Relaxed structures: P63/mmc Cr2AlC(0001) on Pm-3n Nb3Au(111)

7 cells of Cr2AlC(0001) on 1 of Nb3Au(111), with [5-4-10] along [10-1]; the film is strained by −1.5% and −1.5% in the plane and +0.7% along its normal. The learned potential PET-MAD placed the film on the substrate, for up to three pairs of terminations. DFT then relaxed up to 6 Å on each side of the interface, with the rest of the substrate held and the rest of the film rigid, and the same atoms of each slab alone.

The interface (14 Al, 8 Au, 14 C, 28 Cr and 24 Nb atoms), relaxed in r2SCAN+rVV10:
88
Lattice="7.3587 0 0 -3.6793 6.3728 0 0 0 38.4" pbc="T T F"
Au -0.007 4.253 7.51
Nb 1.726 0.169 8.189
Nb 6.346 1.427 8.192
Nb 2.949 4.786 8.191
Au 3.676 2.122 8.698
Nb 0.849 2.538 9.524
Nb -1.915 4.368 9.525
Nb 1.059 5.843 9.525
Au 0.002 0 10.456
Nb 2.783 0.534 10.955
Nb 5.501 2.143 10.956
Nb 2.748 3.698 10.958
Au -0.002 4.245 11.74
Nb 5.471 0 12.534
Nb 0.944 1.63 12.537
Nb 4.62 4.74 12.538
Au 3.679 2.124 13.243
Nb -0.98 2.594 13.969
Nb 1.923 4.229 13.969
Nb -0.941 5.925 13.971
Au 0 0 14.842
Nb 4.628 0.615 15.491
Nb 1.899 2.063 15.493
Nb 4.519 3.697 15.492
Au 0 4.248 15.949
Nb 1.69 0.092 17.289
Nb 6.442 1.411 17.298
Nb 2.917 4.867 17.292
Au 3.681 2.125 17.861
Nb 1.034 2.876 18.159
Nb -1.707 4.041 18.16
Nb 0.676 5.832 18.157
Cr 0.001 0.001 19.986
Cr 4.728 0.954 20.157
Cr 2.139 1.802 20.157
Cr -0.533 2.739 20.16
Cr 4.171 3.621 20.157
Cr 1.576 4.544 20.159
Cr -1.042 5.466 20.159
C 0.536 1.483 21.17
C 0 4.25 21.24
C -2.664 5.17 21.171
C 2.129 6.097 21.169
C 3.177 0.604 21.263
C 5.248 2.452 21.263
C 2.613 3.32 21.262
Cr 1.561 0.29 22.281
Cr 6.327 1.208 22.281
Cr 1.042 3.018 22.308
Cr -1.588 3.963 22.309
Cr 3.148 4.877 22.281
Cr 0.546 5.768 22.308
Cr 3.679 2.125 22.35
Al 0 0.001 24.397
Al 4.745 0.905 24.409
Al 2.092 1.812 24.409
Al -0.532 2.733 24.406
Al 4.204 3.657 24.409
Al 1.579 4.546 24.406
Al -1.046 5.468 24.406
Cr 1.575 0.305 26.496
Cr 6.306 1.216 26.496
Cr 3.678 2.126 26.496
Cr 1.05 3.036 26.496
Cr -1.579 3.947 26.496
Cr 3.152 4.857 26.496
Cr 0.524 5.768 26.496
C 3.153 0.608 27.592
C 0.525 1.518 27.592
C 5.255 2.429 27.592
C 2.627 3.339 27.592
C -0.001 4.249 27.592
C -2.629 5.16 27.592
C 2.101 6.07 27.592
Cr 7.357 0.002 28.665
Cr 4.729 0.912 28.665
Cr 2.101 1.822 28.665
Cr -0.527 2.733 28.665
Cr 4.203 3.643 28.665
Cr 1.575 4.553 28.665
Cr -1.053 5.464 28.665
Al 1.575 0.307 30.849
Al 6.306 1.218 30.849
Al 3.678 2.128 30.849
Al 1.05 3.038 30.849
Al -1.578 3.949 30.849
Al 3.152 4.859 30.849
Al 0.524 5.77 30.849

The slab of Pm-3n Nb3Au(111) alone (8 Au and 24 Nb atoms), relaxed in r2SCAN+rVV10:
32
Lattice="7.3587 0 0 -3.6793 6.3728 0 0 0 24" pbc="T T F"
Au -0.007 4.253 6.626
Nb 1.726 0.169 7.304
Nb 6.346 1.427 7.307
Nb 2.949 4.786 7.306
Au 3.676 2.122 7.814
Nb 0.849 2.538 8.64
Nb -1.915 4.368 8.641
Nb 1.059 5.843 8.64
Au 0.002 0 9.571
Nb 2.783 0.534 10.07
Nb 5.501 2.143 10.071
Nb 2.748 3.698 10.073
Au -0.002 4.245 10.856
Nb 5.471 0 11.65
Nb 0.944 1.63 11.653
Nb 4.62 4.74 11.653
Au 3.679 2.124 12.358
Nb -0.956 2.605 13.1
Nb 1.901 4.239 13.097
Nb -0.944 5.901 13.102
Au -0.001 0.001 13.875
Nb 4.588 0.547 14.697
Nb 1.867 2.127 14.705
Nb 4.591 3.696 14.701
Au 0.002 4.246 15.146
Nb -0.859 1.642 16.148
Nb 2.688 4.806 16.144
Nb -1.824 6.293 16.139
Au 3.68 2.121 16.987
Nb 1.043 2.919 17.396
Nb -1.669 4.007 17.397
Nb 0.633 5.814 17.395

The strained slab of P63/mmc Cr2AlC(0001) alone (14 Al, 14 C and 28 Cr atoms), relaxed in r2SCAN+rVV10:
56
Lattice="7.3587 0 0 -3.6793 6.3728 0 0 0 24" pbc="T T F"
Cr 4.733 0.909 6.692
Cr 2.105 1.82 6.692
Cr -0.523 2.73 6.692
Cr 4.207 3.641 6.692
Cr 1.579 4.551 6.692
Cr -1.049 5.461 6.692
Cr -3.677 6.372 6.692
C 3.156 0.607 7.72
C 0.528 1.517 7.72
C 5.259 2.427 7.72
C 2.631 3.338 7.72
C 0.003 4.248 7.72
C -2.625 5.159 7.72
C 2.105 6.069 7.72
Cr 1.58 0.304 8.825
Cr 6.31 1.214 8.825
Cr 3.682 2.125 8.825
Cr 1.054 3.035 8.825
Cr -1.574 3.946 8.825
Cr 3.157 4.856 8.825
Cr 0.529 5.766 8.825
Al 4.734 0.909 10.916
Al 2.105 1.82 10.916
Al -0.523 2.73 10.916
Al 4.208 3.64 10.916
Al 1.58 4.551 10.916
Al -1.048 5.461 10.916
Al -3.676 6.372 10.916
Cr 1.577 0.303 13.004
Cr 6.308 1.213 13.004
Cr 3.68 2.123 13.004
Cr 1.052 3.034 13.004
Cr -1.576 3.944 13.004
Cr 3.154 4.855 13.004
Cr 0.526 5.765 13.004
C 3.155 0.605 14.1
C 0.527 1.516 14.1
C 5.257 2.426 14.1
C 2.63 3.337 14.1
C 0.001 4.247 14.1
C -2.627 5.157 14.1
C 2.104 6.068 14.1
Cr 4.731 0.909 15.173
Cr 2.103 1.82 15.173
Cr -0.525 2.73 15.173
Cr 4.205 3.641 15.173
Cr 1.577 4.551 15.173
Cr -1.051 5.461 15.173
Cr -3.679 6.372 15.173
Al 1.578 0.305 17.358
Al 6.308 1.215 17.358
Al 3.68 2.126 17.358
Al 1.052 3.036 17.358
Al -1.576 3.946 17.358
Al 3.155 4.857 17.358
Al 0.527 5.767 17.358

The interface (14 Al, 8 Au, 14 C, 28 Cr and 24 Nb atoms), relaxed in r2SCAN+rVV10:
88
Lattice="7.3587 0 0 -3.6793 6.3728 0 0 0 38.4" pbc="T T F"
Nb 1.691 0.19 7.631
Nb 6.349 1.379 7.634
Nb 2.992 4.811 7.631
Au 3.678 2.122 8.04
Nb 0.806 2.604 8.856
Nb -1.835 4.37 8.857
Nb 1.026 5.776 8.856
Au -3.676 6.372 9.882
Nb 2.798 0.535 10.329
Nb 5.494 2.152 10.329
Nb 2.742 3.686 10.331
Au -0.002 4.245 11.136
Nb 5.463 0.003 11.924
Nb 0.951 1.636 11.927
Nb 4.62 4.73 11.929
Au 3.679 2.124 12.63
Nb -0.933 2.662 13.384
Nb 1.836 4.229 13.385
Nb -0.907 5.848 13.387
Au 3.677 6.372 14.158
Nb 4.572 0.561 14.938
Nb 1.882 2.128 14.943
Nb 4.582 3.673 14.941
Au 0.001 4.242 15.608
Nb -0.978 1.707 16.317
Nb 2.686 4.67 16.314
Nb -1.711 6.357 16.309
Au 3.68 2.119 17.447
Nb 0.996 2.735 17.926
Nb -1.802 4.136 17.929
Nb 0.81 5.861 17.927
Au -3.676 6.368 18.091
Cr 3.163 0.592 19.924
Cr 5.261 2.43 19.924
Cr 2.619 3.328 19.927
Cr 0.002 4.241 19.971
Cr 0.519 1.498 20.127
Cr -2.633 5.165 20.127
Cr 2.119 6.061 20.127
C 4.705 0.901 21.064
C 2.117 1.838 21.064
C -0.541 2.724 21.088
C 4.223 3.611 21.065
C 1.589 4.529 21.089
C -1.041 5.471 21.088
C 3.681 6.366 21.243
Cr 3.682 2.116 22.138
Cr 1.616 0.313 22.217
Cr 6.278 1.23 22.218
Cr 1.059 3.041 22.18
Cr -1.564 3.926 22.18
Cr 3.154 4.81 22.217
Cr 0.514 5.756 22.18
Al 3.172 0.606 24.291
Al 0.523 1.52 24.291
Al 5.245 2.433 24.29
Al 2.627 3.314 24.29
Al 0.002 4.242 24.285
Al -2.616 5.152 24.291
Al 2.099 6.054 24.291
Cr 1.581 0.296 26.379
Cr 6.312 1.206 26.379
Cr 3.684 2.117 26.379
Cr 1.055 3.027 26.379
Cr -1.573 3.938 26.379
Cr 3.158 4.848 26.379
Cr 0.53 5.758 26.379
C 4.734 0.902 27.475
C 2.106 1.812 27.475
C -0.522 2.723 27.475
C 4.209 3.633 27.475
C 1.581 4.543 27.475
C -1.047 5.454 27.475
C 3.683 6.364 27.475
Cr 3.158 0.599 28.548
Cr 0.53 1.51 28.548
Cr 5.26 2.42 28.548
Cr 2.632 3.33 28.548
Cr 0.004 4.241 28.548
Cr -2.624 5.151 28.548
Cr 2.106 6.062 28.548
Al 1.583 0.297 30.732
Al 6.314 1.207 30.732
Al 3.686 2.118 30.732
Al 1.058 3.028 30.732
Al -1.571 3.938 30.732
Al 3.16 4.849 30.732
Al 0.532 5.759 30.732

The slab of Pm-3n Nb3Au(111) alone (8 Au and 24 Nb atoms), relaxed in r2SCAN+rVV10:
32
Lattice="7.3587 0 0 -3.6793 6.3728 0 0 0 24" pbc="T T F"
Nb 1.691 0.19 6.63
Nb 6.349 1.379 6.633
Nb 2.992 4.811 6.629
Au 3.678 2.122 7.039
Nb 0.806 2.604 7.855
Nb -1.835 4.37 7.856
Nb 1.026 5.776 7.855
Au -3.676 6.372 8.881
Nb 2.798 0.535 9.328
Nb 5.494 2.152 9.328
Nb 2.742 3.686 9.33
Au -0.002 4.245 10.134
Nb 5.463 0.003 10.922
Nb 0.951 1.636 10.926
Nb 4.62 4.73 10.928
Au 3.679 2.124 11.629
Nb -0.941 2.63 12.37
Nb 1.871 4.239 12.368
Nb -0.93 5.874 12.374
Au -3.679 6.371 13.14
Nb 4.595 0.547 13.95
Nb 1.862 2.116 13.955
Nb 4.584 3.699 13.953
Au 0 4.244 14.473
Nb -0.885 1.681 15.394
Nb 2.663 4.762 15.39
Nb -1.779 6.292 15.394
Au 3.682 2.12 16.221
Nb 1.024 2.862 16.708
Nb -1.701 4.053 16.71
Nb 0.689 5.82 16.705
Au 3.677 6.368 17.411

The interface (14 Al, 8 Au, 14 C, 28 Cr and 24 Nb atoms), relaxed in r2SCAN+rVV10:
88
Lattice="7.3587 0 0 -3.6793 6.3728 0 0 0 38.4" pbc="T T F"
Au -0.007 4.253 7.487
Nb 1.726 0.169 8.165
Nb 6.346 1.427 8.168
Nb 2.949 4.786 8.167
Au 3.676 2.122 8.675
Nb 0.849 2.538 9.501
Nb -1.915 4.368 9.502
Nb 1.059 5.843 9.501
Au 0.002 0 10.432
Nb 2.783 0.534 10.931
Nb 5.501 2.143 10.932
Nb 2.748 3.698 10.934
Au -0.002 4.245 11.717
Nb 5.471 0 12.511
Nb 0.944 1.63 12.514
Nb 4.62 4.74 12.514
Au 3.679 2.124 13.22
Nb -0.978 2.593 13.934
Nb 1.921 4.225 13.935
Nb -0.939 5.919 13.937
Au -3.677 6.369 14.824
Nb 4.608 0.617 15.516
Nb 1.921 2.07 15.52
Nb 4.519 3.669 15.519
Au 0.002 4.244 15.898
Nb 1.754 0.079 17.247
Nb 6.417 1.467 17.257
Nb 2.882 4.812 17.255
Au 3.682 2.12 18.082
Nb 0.973 2.844 18.073
Nb -1.7 4.106 18.073
Nb 0.734 5.789 18.071
Al -3.674 6.366 19.832
Al 4.8 0.953 20.294
Al 2.117 1.735 20.292
Al -0.517 2.712 20.308
Al 4.135 3.668 20.294
Al 1.589 4.558 20.308
Al -1.059 5.458 20.308
Cr 1.583 0.293 22.322
Cr 6.313 1.214 22.323
Cr 3.683 2.119 22.339
Cr 3.152 4.851 22.322
Cr 1.053 3.035 22.353
Cr -1.568 3.938 22.353
Cr 0.525 5.756 22.354
C 3.148 0.603 23.418
C 0.531 1.508 23.412
C 5.264 2.414 23.419
C 2.638 3.34 23.418
C 0.004 4.243 23.438
C -2.628 5.154 23.412
C 2.109 6.067 23.413
Cr 4.735 0.904 24.503
Cr 2.107 1.816 24.503
Cr -0.519 2.721 24.508
Cr 4.211 3.636 24.503
Cr 1.586 4.55 24.507
Cr -1.052 5.459 24.508
Cr -3.674 6.367 24.493
Al 1.58 0.298 26.591
Al 6.31 1.208 26.591
Al 3.682 2.119 26.591
Al 1.054 3.029 26.591
Al -1.574 3.939 26.591
Al 3.157 4.85 26.591
Al 0.529 5.76 26.591
Cr 4.737 0.905 28.694
Cr 2.109 1.815 28.694
Cr -0.519 2.726 28.694
Cr 4.211 3.636 28.694
Cr 1.583 4.547 28.694
Cr -1.045 5.457 28.694
Cr -3.673 6.367 28.694
C 3.158 0.6 29.808
C 0.53 1.51 29.808
C 5.261 2.42 29.808
C 2.633 3.331 29.808
C 0.005 4.241 29.808
C -2.623 5.152 29.808
C 2.107 6.062 29.808
Cr 1.58 0.297 30.849
Cr 6.311 1.207 30.849
Cr 3.683 2.118 30.849
Cr 1.054 3.028 30.849
Cr -1.574 3.938 30.849
Cr 3.157 4.849 30.849
Cr 0.529 5.759 30.849

The strained slab of P63/mmc Cr2AlC(0001) alone (14 Al, 14 C and 28 Cr atoms), relaxed in r2SCAN+rVV10:
56
Lattice="7.3587 0 0 -3.6793 6.3728 0 0 0 24" pbc="T T F"
Al 4.735 0.895 6.748
Al 2.107 1.805 6.748
Al -0.521 2.716 6.748
Al 4.209 3.626 6.748
Al 1.581 4.537 6.748
Al -1.047 5.447 6.748
Al 3.684 6.357 6.748
Cr 1.58 0.289 8.839
Cr 6.311 1.2 8.839
Cr 3.683 2.11 8.839
Cr 1.055 3.021 8.839
Cr -1.573 3.931 8.839
Cr 3.157 4.841 8.839
Cr 0.529 5.752 8.839
C 3.158 0.592 9.928
C 0.53 1.503 9.928
C 5.26 2.413 9.928
C 2.632 3.324 9.928
C 0.004 4.234 9.928
C -2.624 5.144 9.928
C 2.107 6.055 9.928
Cr 4.736 0.895 11.012
Cr 2.108 1.806 11.012
Cr -0.52 2.716 11.012
Cr 4.21 3.626 11.012
Cr 1.582 4.537 11.012
Cr -1.046 5.447 11.012
Cr 3.685 6.357 11.012
Al 1.579 0.287 13.102
Al 6.31 1.198 13.102
Al 3.682 2.108 13.102
Al 1.054 3.019 13.102
Al -1.574 3.929 13.102
Al 3.156 4.84 13.102
Al 0.528 5.75 13.102
Cr 4.736 0.895 15.206
Cr 2.108 1.805 15.206
Cr -0.52 2.716 15.206
Cr 4.211 3.626 15.206
Cr 1.583 4.536 15.206
Cr -1.046 5.447 15.206
Cr 3.685 6.357 15.206
C 3.158 0.589 16.32
C 0.53 1.5 16.32
C 5.26 2.41 16.32
C 2.632 3.321 16.32
C 0.004 4.231 16.32
C -2.624 5.141 16.32
C 2.107 6.052 16.32
Cr 1.579 0.286 17.361
Cr 6.31 1.197 17.361
Cr 3.682 2.107 17.361
Cr 1.054 3.018 17.361
Cr -1.574 3.928 17.361
Cr 3.156 4.838 17.361
Cr 0.528 5.749 17.361
